Relaxed structures: I-43d Cu15Si4(100) on I-42m V3S(110)

1 cell of Cu15Si4(100) on 3 of V3S(110), with [001] along [1-13]; the film is strained by +0.0% and −2.2% in the plane and +1.4% along its normal. The learned potential PET-MAD placed the film on the substrate, for up to three pairs of terminations. DFT then relaxed up to 6 Å on each side of the interface, with the rest of the substrate held and the rest of the film rigid, and the same atoms of each slab alone.

The interface (75 Cu, 24 S, 20 Si and 72 V atoms), relaxed in r2SCAN+rVV10:
191
Lattice="6.7818 6.6343 0 -6.7818 6.6343 0 0 0 38.4" pbc="T T F"
V -3.554 6.63 7.07
V 0.967 6.63 7.07
V 5.488 6.63 7.07
S 0.061 1.863 7.202
S -2.196 4.764 7.198
S 2.325 4.764 7.198
S -2.2 8.497 7.202
S 2.321 8.497 7.202
S 0.064 11.399 7.198
V -2.222 2.426 7.37
V 2.299 2.426 7.37
V 0.041 4.202 7.375
V 0.038 9.06 7.37
V -2.219 10.836 7.375
V 2.302 10.836 7.375
V -5.602 6.63 8.166
V -1.081 6.63 8.166
V 3.44 6.63 8.166
V -1.141 1.239 9.41
V 1.056 2.585 9.419
V -1.206 4.04 9.426
V 3.315 4.04 9.426
V -3.401 5.39 9.411
V 1.12 5.39 9.411
V -3.402 7.873 9.41
V 1.119 7.873 9.41
V -1.205 9.22 9.419
V 3.316 9.22 9.419
V 1.054 10.674 9.426
V -1.14 12.025 9.411
V -5.555 6.633 10.639
V -1.034 6.633 10.639
V 3.487 6.633 10.639
S 0.015 1.897 11.358
S -2.244 4.738 11.364
S 2.277 4.738 11.364
S -2.246 8.531 11.358
S 2.276 8.531 11.358
S 0.016 11.373 11.364
V -2.261 2.373 11.766
V 2.261 2.373 11.766
V 0 4.261 11.766
V 0 9.007 11.766
V -2.261 10.896 11.766
V 2.261 10.896 11.766
V -3.354 6.634 12.05
V 1.167 6.634 12.05
V 5.689 6.634 12.05
V -5.614 6.634 13.372
V -1.093 6.634 13.372
V 3.428 6.634 13.372
V 0.011 2.375 13.666
V -2.253 4.27 13.676
V 2.268 4.276 13.675
V -2.247 9.003 13.684
V 2.249 9.014 13.673
V -0.014 10.9 13.691
S -4.507 4.732 14.096
S 0.014 4.731 14.111
S -4.497 8.546 14.093
S 0.016 8.546 14.124
S 4.516 8.547 14.09
S 4.518 4.709 14.156
V -3.327 6.639 14.837
V 5.684 6.634 14.816
V 1.18 6.653 14.845
V 1.085 1.221 15.977
V -1.121 2.66 15.955
V -3.376 3.995 16
V 1.127 4.02 16.017
V -1.173 5.45 16.016
V 3.283 7.845 15.983
V -3.377 9.294 16.008
V 1.051 12.058 15.983
V 3.323 5.42 16.061
V -1.164 7.883 16.055
V 1.122 9.332 16.051
V -1.147 10.629 16.102
V -3.342 6.646 17.332
V 5.652 6.646 17.267
V 1.224 6.729 17.417
S 4.431 8.575 17.818
S -4.573 4.659 17.857
S 0.024 4.772 17.931
S -4.51 8.668 17.913
S 4.51 4.698 18.039
S -0.019 8.722 17.984
V -0.08 2.418 18.238
V -5.645 6.719 18.32
V -2.199 4.202 18.386
V 2.252 4.303 18.41
V -1.087 6.734 18.526
V 2.285 9.068 18.549
V -2.269 8.963 18.636
V -0.003 11.002 18.64
V 3.328 6.657 18.677
Si -3.048 6.155 19.892
Cu 5.842 6.901 19.882
Cu 1.481 2.338 20.211
Si -1.162 2.644 20.415
Cu 1.173 7.393 20.401
Cu -5.347 5.833 20.468
Cu -0.887 5.032 20.572
Cu -3.297 3.882 20.713
Cu 1.75 5.077 20.824
Cu 3.587 8.005 20.874
Cu 1.062 9.95 20.873
Cu 4.068 5.496 21.003
Cu -1.387 7.496 20.968
Cu -1.337 9.896 21.068
Si 3.15 3.217 21.53
Cu -3.944 7.421 21.675
Si -0.407 11.958 21.692
Cu 0.256 1.088 21.858
Cu 0.388 3.51 22.138
Cu -4.607 5.058 22.533
Cu -2.222 5.662 22.541
Si 0.226 5.95 22.485
Cu -1.956 2.897 22.578
Cu 0.199 8.253 22.736
Si 2.436 9.272 22.65
Cu 2.449 6.906 22.788
Cu 4.965 6.904 22.946
Cu -2.343 8.511 23.182
Cu -2.128 11.044 23.221
Cu 2.182 4.558 23.422
Cu 0.301 10.533 23.463
Cu 2.002 2.099 23.616
Cu -6.306 6.373 23.83
Si -0.352 2.049 24.124
Si -3.756 6.557 24.145
Cu -0.676 4.478 24.184
Cu -3.29 4.077 24.271
Cu -1.161 6.82 24.521
Cu 3.827 8.336 24.539
Si 3.644 5.959 24.905
Cu 1.205 6.274 24.88
Cu 1.457 8.922 24.888
Si -0.966 9.201 24.986
Cu 3.548 3.616 25.309
Cu -0.911 11.52 25.413
Cu 1.016 3.445 25.623
Cu -5.11 5.109 25.623
Cu -5.438 7.595 25.759
Cu 5.601 7.289 25.876
Cu -2.912 7.902 25.876
Cu -1.378 3.122 26.122
Cu -2.716 5.433 26.124
Si -0.333 5.345 26.531
Si 3.057 9.835 26.484
Cu 2.693 7.455 26.58
Cu 0.044 7.747 26.594
Cu 2.15 5.14 26.944
Cu 0.515 10.097 26.973
Si 2.451 2.634 27.323
Cu 4.536 5.628 27.312
Cu -1.855 9.581 27.291
Si 0.272 12.58 27.383
Cu 0.089 1.693 27.712
Cu -4.259 6.977 27.852
Cu -1.749 6.81 27.957
Cu 4.425 8.427 28.009
Cu -1.934 4.304 28.178
Cu -4.472 4.617 28.201
Cu 0.553 3.985 28.38
Cu 2.063 8.806 28.533
Cu 0.603 6.44 28.616
Cu 3.273 4.14 28.924
Si 3.004 6.541 28.927
Si -0.316 8.707 28.944
Cu -0.744 11.067 28.936
Cu 5.697 6.766 29.301
Cu -2.797 8.501 29.365
Cu 1.556 2.067 29.555
Si -3.033 5.981 29.837
Si -0.95 2.578 29.865
Cu -5.416 6.044 29.911
Cu -3.227 3.622 30.142
Cu -0.853 4.895 30.311
Cu 1.072 10.179 30.384
Cu 1.667 5.28 30.541
Cu -1.087 7.244 30.594
Cu 1.385 7.736 30.586
Cu 3.908 7.92 30.573
Cu 4.177 5.414 30.843
Cu -1.403 9.781 30.989
Si 3.022 3.352 31.245
Cu 0.047 0.919 31.325
Cu -4.024 7.617 31.319
Si -0.333 11.875 31.315
Cu 0.69 3.278 31.454

The strained slab of I-43d Cu15Si4(100) alone (75 Cu and 20 Si atoms), relaxed in r2SCAN+rVV10:
95
Lattice="6.7818 6.6343 0 -6.7818 6.6343 0 0 0 25.6" pbc="T T F"
Cu 5.797 6.918 7.065
Si -2.964 5.981 7.184
Cu -5.339 6.186 7.223
Si -1.105 2.58 7.265
Cu 1.3 2.553 7.258
Cu -0.864 4.892 7.567
Cu -3.201 3.729 7.653
Cu 1.757 5.165 7.977
Cu 1.26 7.634 7.984
Cu 3.764 7.882 8.012
Cu 1.039 10.139 7.967
Cu -1.252 7.351 8.132
Cu 4.134 5.43 8.227
Cu -1.322 9.794 8.385
Cu -3.84 7.616 8.574
Si 3.086 3.303 8.683
Si -0.296 11.982 8.671
Cu 0.293 1.139 8.916
Cu 0.393 3.552 9.264
Cu -4.515 5.219 9.28
Cu -1.906 2.888 9.586
Cu -2.161 5.588 9.598
Si 0.246 5.977 9.586
Si 2.454 9.248 9.591
Cu 2.584 6.867 9.929
Cu 0.114 8.323 9.985
Cu 5.09 6.862 10.128
Cu -2.386 8.509 10.317
Cu -2.029 11.019 10.397
Cu 0.523 10.639 10.545
Cu 2.208 4.552 10.571
Cu 2.006 2.085 10.672
Cu -6.172 6.405 10.851
Si -0.333 2.058 11.187
Cu -3.391 4.102 11.236
Si -3.725 6.544 11.172
Cu -0.698 4.483 11.267
Cu -1.17 6.82 11.609
Cu 3.878 8.392 11.589
Cu 1.217 6.299 11.941
Si 3.681 5.976 11.999
Cu 1.51 8.925 11.955
Si -0.917 9.264 12.036
Cu 3.571 3.632 12.422
Cu -0.837 11.567 12.479
Cu 1.04 3.456 12.683
Cu -5.086 5.12 12.682
Cu -5.414 7.605 12.819
Cu 5.625 7.299 12.936
Cu -2.889 7.912 12.935
Cu -1.354 3.132 13.182
Cu -2.693 5.443 13.183
Si 3.08 9.846 13.543
Si -0.309 5.355 13.591
Cu 2.716 7.465 13.64
Cu 0.068 7.758 13.654
Cu 2.174 5.151 14.004
Cu 0.538 10.107 14.033
Si 2.474 2.645 14.383
Cu 4.56 5.638 14.372
Cu -1.831 9.592 14.35
Si 0.296 12.59 14.442
Cu 0.113 1.703 14.772
Cu -4.235 6.987 14.912
Cu -1.725 6.821 15.017
Cu 4.448 8.437 15.068
Cu -1.91 4.314 15.238
Cu -4.448 4.628 15.261
Cu 0.577 3.995 15.44
Cu 2.087 8.817 15.592
Cu 0.626 6.45 15.676
Cu 3.297 4.151 15.983
Si 3.028 6.551 15.986
Si -0.293 8.718 16.003
Cu -0.72 11.077 15.996
Cu 5.721 6.777 16.361
Cu -2.774 8.512 16.425
Cu 1.579 2.078 16.615
Si -0.927 2.588 16.925
Si -3.01 5.992 16.897
Cu -5.392 6.055 16.971
Cu -3.204 3.633 17.201
Cu -0.83 4.906 17.371
Cu 1.095 10.19 17.444
Cu 1.69 5.29 17.601
Cu 1.409 7.746 17.646
Cu 3.932 7.931 17.633
Cu -1.063 7.255 17.654
Cu 4.201 5.425 17.902
Cu -1.379 9.792 18.048
Si 3.045 3.362 18.304
Cu 0.07 0.93 18.384
Cu -4.001 7.627 18.379
Si -0.31 11.886 18.375
Cu 0.714 3.288 18.514

The interface (75 Cu, 24 S, 20 Si and 72 V atoms), relaxed in r2SCAN+rVV10:
191
Lattice="6.7818 6.6343 0 -6.7818 6.6343 0 0 0 38.4" pbc="T T F"
V -3.554 6.63 7.101
V 0.967 6.63 7.101
V 5.488 6.63 7.101
S 0.061 1.863 7.233
S -2.196 4.764 7.229
S 2.325 4.764 7.229
S -2.2 8.497 7.233
S 2.321 8.497 7.233
S 0.064 11.399 7.229
V -2.222 2.426 7.401
V 2.299 2.426 7.401
V 0.041 4.202 7.406
V 0.038 9.06 7.401
V -2.219 10.836 7.406
V 2.302 10.836 7.406
V -5.602 6.63 8.197
V -1.081 6.63 8.197
V 3.44 6.63 8.197
V -1.141 1.239 9.441
V -3.401 5.39 9.441
V 1.12 5.39 9.441
V -3.402 7.873 9.441
V 1.119 7.873 9.441
V -1.14 12.025 9.441
V 1.056 2.585 9.45
V -1.206 4.04 9.457
V 3.315 4.04 9.457
V -1.205 9.22 9.45
V 3.316 9.22 9.45
V 1.054 10.674 9.457
V -5.555 6.633 10.67
V -1.034 6.633 10.67
V 3.487 6.633 10.67
S 0.015 1.897 11.389
S -2.244 4.738 11.395
S 2.277 4.738 11.395
S -2.246 8.531 11.389
S 2.276 8.531 11.389
S 0.016 11.373 11.395
V -2.261 2.373 11.797
V 2.261 2.373 11.797
V 0 4.261 11.797
V 0 9.007 11.797
V -2.261 10.896 11.797
V 2.261 10.896 11.797
V -3.354 6.634 12.081
V 1.167 6.634 12.081
V 5.689 6.634 12.081
V -5.614 6.634 13.402
V -1.093 6.634 13.402
V 3.428 6.634 13.402
V 0.026 2.374 13.702
V -2.266 4.266 13.713
V 2.263 4.272 13.721
V -2.268 9.017 13.707
V 2.27 9.009 13.705
V 0.011 10.898 13.71
S 4.547 4.74 14.135
S -0.004 8.547 14.135
S 4.552 8.523 14.109
S -4.515 4.727 14.156
S -0.006 4.718 14.157
S -4.5 8.549 14.161
V 1.18 6.637 14.846
V -3.338 6.635 14.879
V 5.733 6.632 14.892
V -1.126 2.65 15.998
V 3.351 5.419 16.05
V -1.23 7.823 16.024
V 3.361 7.846 16.025
V 1.142 9.278 16.016
V -1.118 10.618 16.048
V 1.113 1.223 16.072
V -3.412 4.016 16.076
V 1.134 4.017 16.063
V -1.192 5.411 16.077
V -3.403 9.302 16.099
V 1.078 12.057 16.071
V 1.186 6.627 17.299
V -3.307 6.662 17.449
V 5.742 6.637 17.47
S 4.49 4.636 17.939
S -0.069 8.506 17.869
S 4.545 8.679 17.92
S -4.521 4.753 18.005
S 0.034 4.756 18.048
S -4.466 8.615 18.047
V 0.111 2.512 18.225
V 2.198 9.029 18.331
V 0.04 10.738 18.441
V -2.24 4.297 18.51
V 3.443 6.723 18.456
V 2.262 4.29 18.637
V -2.215 8.989 18.622
V -1.186 6.61 18.702
V -5.668 6.702 18.672
Cu 1.328 6.642 19.936
Cu -0.935 1.303 20.01
Si -0.655 12.318 20.212
Cu 3.562 8.82 20.401
Cu 3.67 5.503 20.525
Cu -3.268 7.071 20.451
Si 1.072 8.965 20.529
Cu 1.601 11.303 20.57
Cu -1.045 10.115 20.815
Cu 0.805 2.858 21.025
Cu -0.443 5.163 21.018
Cu -0.888 7.646 21.011
Cu -3.543 9.625 20.967
Cu -2.745 4.719 21.051
Cu -5.724 7.041 21.246
Si 1.808 4.941 21.732
Si -1.463 2.848 21.802
Cu 4.961 6.96 21.981
Cu 2.409 7.391 21.985
Cu 2.593 9.809 22.385
Cu 4.435 4.638 22.591
Cu 0.073 11.794 22.608
Si -4.284 5.592 22.672
Si -2.113 8.882 22.734
Cu 0.279 9.113 22.727
Cu -2.042 6.521 22.909
Cu -4.286 7.9 22.95
Cu 0.462 6.451 23.171
Cu -0.09 1.508 23.299
Cu 0.111 4.001 23.312
Cu 2.545 3.564 23.575
Cu -2.362 4.2 23.642
Cu 4.26 8.377 23.826
Cu 2.819 6.021 23.9
Si 5.296 6.141 24.276
Si 1.887 8.3 24.276
Cu -1.071 10.325 24.398
Cu 1.546 10.751 24.363
Cu -5.726 6.458 24.61
Cu -0.716 7.953 24.687
Cu -3.338 5.957 25.015
Cu -3.071 8.579 25.024
Si 1.275 2.22 25.121
Si -0.896 5.576 25.061
Cu -0.996 3.249 25.517
Cu 1.39 4.559 25.517
Cu 3.916 4.736 25.761
Cu 3.26 9.707 25.761
Cu 3.588 7.221 25.897
Cu -0.668 0.894 26.014
Cu 1.064 6.916 26.014
Cu 0.866 9.383 26.261
Cu -0.472 11.694 26.262
Si -4.893 4.987 26.635
Si -1.493 9.458 26.635
Cu -1.871 7.078 26.729
Cu -4.516 7.364 26.731
Cu 2.776 3.056 27.093
Cu -2.382 4.752 27.093
Cu 0.402 2.559 27.428
Cu -0.009 5.251 27.427
Si -2.103 2.26 27.507
Si 2.498 5.547 27.507
Cu 4.754 6.577 27.966
Cu 2.425 7.86 27.97
Cu -6.3 6.42 28.11
Cu -0.087 8.019 28.108
Cu 0.196 10.537 28.28
Cu 2.687 10.22 28.377
Cu -2.294 10.853 28.381
Cu -3.938 6.038 28.729
Cu -2.451 8.401 28.728
Cu -1.162 3.774 29.056
Cu 1.556 4.032 29.058
Si -1.538 6.142 29.092
Si -4.848 8.301 29.09
Cu -0.663 1.473 29.452
Cu 1.054 6.33 29.45
Si 1.254 8.845 29.95
Cu 3.519 5.728 29.998
Cu 3.648 8.718 30.006
Si -0.862 12.224 29.953
Cu -0.968 9.886 30.313
Cu 1.364 11.181 30.313
Cu -2.928 4.671 30.557
Cu -3.458 9.771 30.555
Cu -5.726 6.88 30.716
Cu -3.19 7.22 30.725
Cu -0.651 7.556 30.725
Cu 0.838 2.762 31.073
Cu -0.44 5.04 31.073
Si -1.472 2.932 31.423
Si 1.868 4.871 31.43
Cu 2.225 7.217 31.404
Cu 4.941 7.221 31.4

The strained slab of I-43d Cu15Si4(100) alone (75 Cu and 20 Si atoms), relaxed in r2SCAN+rVV10:
95
Lattice="6.7818 6.6343 0 -6.7818 6.6343 0 0 0 25.6" pbc="T T F"
Cu -0.756 1.28 7.119
Cu 1.314 6.45 7.121
Cu 3.73 5.793 7.341
Cu 3.596 8.517 7.338
Si 1.204 8.764 7.338
Si -0.66 12.231 7.332
Cu -0.878 9.926 7.704
Cu 1.414 11.069 7.702
Cu -2.726 4.736 8.069
Cu -5.579 6.908 8.145
Cu -3.122 7.189 8.078
Cu -0.66 7.446 8.143
Cu -3.506 9.642 8.061
Cu 0.913 2.72 8.376
Cu -0.362 4.998 8.365
Si -1.456 2.818 8.76
Si 1.993 4.906 8.769
Cu 4.961 6.982 9.052
Cu 2.362 7.372 9.065
Cu 4.582 4.625 9.345
Cu 2.743 9.732 9.323
Si -4.232 5.537 9.674
Si -2.012 8.818 9.676
Cu 0.41 9.113 9.691
Cu 0.13 11.879 9.691
Cu -1.885 6.465 10.065
Cu -4.36 7.886 10.072
Cu -0.078 1.402 10.377
Cu 0.613 6.32 10.376
Cu 0.265 3.861 10.484
Cu 2.796 3.562 10.65
Cu -2.264 4.155 10.651
Cu 2.995 5.981 10.891
Cu 4.319 8.369 10.883
Si 5.361 6.093 11.312
Si 1.958 8.263 11.314
Cu -1.071 10.305 11.345
Cu 1.615 10.682 11.34
Cu -5.652 6.387 11.716
Cu -0.594 7.965 11.713
Cu -3.277 5.871 12.044
Cu -2.968 8.486 12.047
Si 1.368 2.195 12.129
Si -0.832 5.524 12.128
Cu -0.925 3.205 12.551
Cu 1.461 4.515 12.552
Cu 3.987 4.692 12.796
Cu 3.331 9.662 12.796
Cu 3.659 7.177 12.932
Cu -0.597 0.85 13.049
Cu 1.135 6.872 13.049
Cu 0.937 9.339 13.295
Cu -0.401 11.65 13.297
Si -4.822 4.942 13.67
Si -1.422 9.414 13.67
Cu -1.8 7.034 13.764
Cu -4.445 7.32 13.765
Cu 2.847 3.011 14.127
Cu -2.311 4.708 14.127
Si -2.033 2.216 14.542
Cu 0.473 2.515 14.463
Cu 0.062 5.207 14.462
Si 2.569 5.503 14.541
Cu 4.825 6.533 15
Cu 2.495 7.816 15.005
Cu -6.229 6.375 15.145
Cu -0.016 7.975 15.143
Cu 0.267 10.492 15.315
Cu 2.758 10.176 15.411
Cu -2.224 10.809 15.415
Cu -3.867 5.994 15.763
Cu -2.38 8.356 15.763
Cu -1.091 3.73 16.091
Cu 1.627 3.987 16.092
Si -1.467 6.098 16.127
Si -4.777 8.257 16.124
Cu -0.592 1.429 16.487
Cu 1.125 6.286 16.485
Cu 3.59 5.683 17.033
Cu 3.719 8.674 17.04
Si 1.325 8.801 16.984
Si -0.791 12.18 16.988
Cu -0.897 9.842 17.348
Cu 1.435 11.137 17.348
Cu -2.857 4.627 17.591
Cu -3.387 9.727 17.59
Cu -5.655 6.836 17.751
Cu -3.119 7.175 17.759
Cu -0.58 7.512 17.76
Cu 0.909 2.718 18.107
Cu -0.369 4.996 18.107
Cu 2.296 7.173 18.439
Cu 5.012 7.176 18.435
Si -1.401 2.888 18.458
Si 1.939 4.827 18.465

The interface (75 Cu, 24 S, 20 Si and 72 V atoms), relaxed in r2SCAN+rVV10:
191
Lattice="6.7818 6.6343 0 -6.7818 6.6343 0 0 0 38.4" pbc="T T F"
V -3.554 6.63 7.114
V 0.967 6.63 7.114
V 5.488 6.63 7.114
S 0.061 1.863 7.246
S -2.196 4.764 7.242
S 2.325 4.764 7.242
S -2.2 8.497 7.246
S 2.321 8.497 7.246
S 0.064 11.399 7.242
V -2.222 2.426 7.414
V 2.299 2.426 7.414
V 0.041 4.202 7.419
V 0.038 9.06 7.414
V -2.219 10.836 7.419
V 2.302 10.836 7.419
V -5.602 6.63 8.209
V -1.081 6.63 8.209
V 3.44 6.63 8.209
V -1.141 1.239 9.453
V 1.056 2.585 9.463
V -1.206 4.04 9.47
V 3.315 4.04 9.47
V -3.401 5.39 9.454
V 1.12 5.39 9.454
V -3.402 7.873 9.453
V 1.119 7.873 9.453
V -1.205 9.22 9.463
V 3.316 9.22 9.463
V 1.054 10.674 9.47
V -1.14 12.025 9.454
V -5.555 6.633 10.683
V -1.034 6.633 10.683
V 3.487 6.633 10.683
S 0.015 1.897 11.402
S -2.244 4.738 11.407
S 2.277 4.738 11.407
S -2.246 8.531 11.402
S 2.276 8.531 11.402
S 0.016 11.373 11.407
V -2.261 2.373 11.81
V 2.261 2.373 11.81
V 0 4.261 11.81
V 0 9.007 11.81
V -2.261 10.896 11.81
V 2.261 10.896 11.81
V -3.354 6.634 12.093
V 1.167 6.634 12.093
V 5.689 6.634 12.093
V -5.614 6.634 13.415
V -1.093 6.634 13.415
V 3.428 6.634 13.415
V -0.01 2.371 13.717
V -2.27 4.254 13.732
V 2.271 4.256 13.71
V -2.257 8.998 13.717
V 2.264 8.993 13.73
V 0.018 10.896 13.716
S 0.006 4.735 14.134
S 4.539 4.731 14.133
S -4.51 4.715 14.179
S -4.522 8.539 14.157
S 4.525 8.533 14.179
S 0.008 8.552 14.168
V -3.335 6.621 14.882
V 1.178 6.633 14.892
V 5.713 6.635 14.889
V 1.129 3.965 16.005
V 3.313 5.425 16.016
V -3.393 9.238 16.049
V -1.106 10.576 15.998
V 1.055 1.182 16.053
V -1.148 2.633 16.095
V -3.407 3.977 16.121
V -1.209 5.403 16.062
V -1.178 7.816 16.062
V 3.313 7.853 16.104
V 1.146 9.262 16.087
V 1.081 12.033 16.092
V -3.336 6.592 17.407
V 5.703 6.621 17.434
V 1.217 6.598 17.452
S 4.519 4.683 17.834
S -0.009 4.612 17.905
S -4.532 8.477 17.959
S 0.024 8.599 17.975
S 4.498 8.561 18.003
S -4.5 4.68 18.063
V 2.307 4.123 18.254
V -2.248 9.077 18.403
V 0.011 2.361 18.469
V -1.198 6.551 18.533
V 0.031 10.909 18.495
V -2.209 4.251 18.672
V -5.767 6.626 18.662
V 2.324 9.02 18.671
V 3.242 6.56 18.82
Cu 0.635 4.705 20.089
Cu 0.833 7.236 20.076
Cu 5.437 6.087 20.21
Cu -4.075 8.623 20.337
Si 3.386 4.412 20.364
Cu -3.424 6.214 20.422
Si -1.694 7.95 20.425
Cu 4.674 8.453 20.354
Cu -1.225 10.239 20.636
Cu 0.232 1.413 20.843
Cu 1.116 9.758 20.814
Cu 0.89 12.168 20.895
Cu -3.359 3.849 21.099
Cu -1.051 5.905 21.294
Si 2.627 8.038 21.34
Si -0.922 3.538 21.454
Cu 2.055 5.774 21.717
Cu 1.631 3.362 21.986
Cu -0.202 8.25 22.217
Si -4.959 7.44 22.375
Cu 4.057 4.011 22.538
Cu -2.632 7.654 22.498
Si -0.19 10.77 22.639
Cu 6.336 6.488 22.814
Cu -4.695 5.168 22.92
Cu 4.252 9.048 23.022
Cu -2.243 4.916 23.202
Cu 3.808 6.655 23.165
Cu 1.775 9.414 23.28
Cu -0.045 2.248 23.37
Cu 0.15 4.8 23.404
Cu 1.461 7.028 23.687
Si 2.43 4.738 24.049
Si -0.946 6.873 24.048
Cu -4.041 8.965 24.054
Cu -1.375 9.289 24.136
Cu 5.09 5.038 24.508
Cu -3.498 6.629 24.545
Cu -5.873 7.138 24.829
Si -3.705 4.156 24.911
Si 5.28 7.459 24.856
Cu 0.667 11.055 24.861
Cu -1.457 3.145 25.237
Cu 3.018 8.466 25.242
Cu 1.091 3.317 25.555
Cu 0.435 8.287 25.555
Cu 0.762 5.802 25.691
Cu -1.762 5.496 25.808
Cu 3.288 6.109 25.808
Cu 3.484 3.64 26.056
Cu -1.96 7.964 26.054
Si -4.322 8.048 26.44
Si -0.933 10.192 26.439
Cu -4.686 5.652 26.522
Cu -0.566 12.586 26.524
Cu -0.055 1.65 26.895
Cu 1.58 9.953 26.894
Cu -2.827 3.819 27.231
Cu 4.351 7.786 27.23
Si -0.343 4.128 27.261
Si 1.868 7.475 27.26
Cu 2.021 5.151 27.714
Cu -0.496 6.447 27.717
Cu 4.481 4.958 27.941
Cu -2.955 6.645 27.942
Cu -2.63 9.118 28.135
Cu 1.667 2.804 28.205
Cu -0.145 8.796 28.201
Cu -5.313 6.981 28.498
Cu 0.056 11.252 28.498
Cu -1.26 2.629 28.877
Si -4.344 4.725 28.873
Si 5.869 6.878 28.871
Cu 2.779 8.974 28.876
Cu -1.846 4.936 29.281
Cu 3.37 6.666 29.279
Cu 0.53 4.527 29.483
Cu 0.995 7.074 29.48
Si 3.088 4.201 29.814
Si -1.564 7.4 29.814
Cu -3.83 8.498 30.2
Cu -1.424 9.738 30.196
Cu 0.453 1.584 30.404
Cu 1.073 10.021 30.409
Cu 5.071 5.447 30.541
Cu -3.545 6.155 30.543
Cu 0.762 12.436 30.526
Cu -3.212 3.618 30.88
Cu 4.74 7.981 30.882
Si -0.887 3.407 31.223
Si 2.412 8.194 31.219
Cu -0.57 5.738 31.275
Cu 2.095 5.862 31.271
Cu 1.472 3.508 31.439
Cu 0.054 8.091 31.435

The strained slab of I-43d Cu15Si4(100) alone (75 Cu and 20 Si atoms), relaxed in r2SCAN+rVV10:
95
Lattice="6.7818 6.6343 0 -6.7818 6.6343 0 0 0 25.6" pbc="T T F"
Si 3.225 4.124 7.102
Si -1.656 7.444 7.1
Cu 0.83 4.396 7.198
Cu 0.738 7.17 7.196
Cu -3.779 8.474 7.48
Cu -1.436 9.727 7.484
Cu 0.416 1.65 7.877
Cu 1.152 9.921 7.876
Cu 0.786 12.42 7.886
Cu 4.984 5.536 8.004
Cu -3.412 6.033 8.007
Cu -3.268 3.592 8.249
Cu 4.835 7.977 8.246
Cu 2.355 5.729 8.53
Cu -0.787 5.84 8.531
Si -0.914 3.5 8.58
Si 2.48 8.069 8.579
Cu 1.747 3.303 9.141
Cu -0.175 8.265 9.14
Si -4.9 7.418 9.481
Cu -2.496 7.782 9.495
Cu -2.717 10.43 9.498
Si -0.312 10.788 9.481
Cu -4.758 5.038 9.838
Cu 6.325 6.534 9.837
Cu -2.261 4.928 10.201
Cu 3.83 6.64 10.2
Cu 4.177 9.101 10.318
Cu -0.039 2.222 10.463
Cu 1.609 9.349 10.461
Cu 0.128 4.673 10.585
Cu 1.441 6.898 10.587
Si 2.487 4.711 11.058
Si -0.919 6.86 11.056
Cu -1.253 9.293 11.15
Cu -3.96 8.912 11.15
Cu 5.056 4.998 11.501
Cu -3.486 6.574 11.498
Cu -5.856 7.097 11.843
Cu 0.644 11.107 11.842
Si -3.717 4.132 11.924
Si 5.286 7.439 11.925
Cu -1.417 3.131 12.336
Cu 2.985 8.44 12.335
Cu 1.111 3.301 12.575
Cu 0.455 8.271 12.575
Cu 0.783 5.786 12.711
Cu -1.742 5.48 12.828
Cu 3.309 6.093 12.828
Cu 3.505 3.624 13.076
Cu -1.939 7.948 13.074
Cu -4.665 5.636 13.542
Si -4.301 8.032 13.46
Si -0.912 10.176 13.459
Cu -0.545 12.57 13.544
Cu -0.034 1.635 13.915
Cu 1.601 9.937 13.914
Cu 4.372 7.77 14.25
Cu -2.806 3.803 14.251
Si -0.322 4.112 14.281
Si 1.889 7.459 14.28
Cu 2.042 5.135 14.734
Cu -0.476 6.431 14.737
Cu 4.502 4.942 14.961
Cu -2.934 6.629 14.963
Cu 1.688 2.788 15.225
Cu -0.124 8.78 15.221
Cu -2.609 9.103 15.155
Cu -5.292 6.965 15.518
Cu 0.077 11.236 15.519
Cu -1.239 2.613 15.897
Si -4.323 4.71 15.893
Si 5.89 6.863 15.891
Cu 2.8 8.958 15.896
Cu -1.825 4.92 16.301
Cu 3.391 6.65 16.299
Cu 0.551 4.511 16.503
Cu 1.016 7.059 16.5
Si 3.109 4.185 16.834
Si -1.543 7.384 16.834
Cu -3.81 8.482 17.22
Cu -1.403 9.722 17.216
Cu 0.474 1.569 17.424
Cu 1.094 10.005 17.429
Cu 0.783 12.42 17.546
Cu 5.092 5.431 17.561
Cu -3.524 6.14 17.563
Cu -3.191 3.602 17.9
Cu 4.761 7.966 17.902
Si -0.866 3.391 18.243
Si 2.433 8.178 18.239
Cu -0.549 5.722 18.295
Cu 2.116 5.846 18.291
Cu 1.493 3.493 18.459
Cu 0.075 8.075 18.455
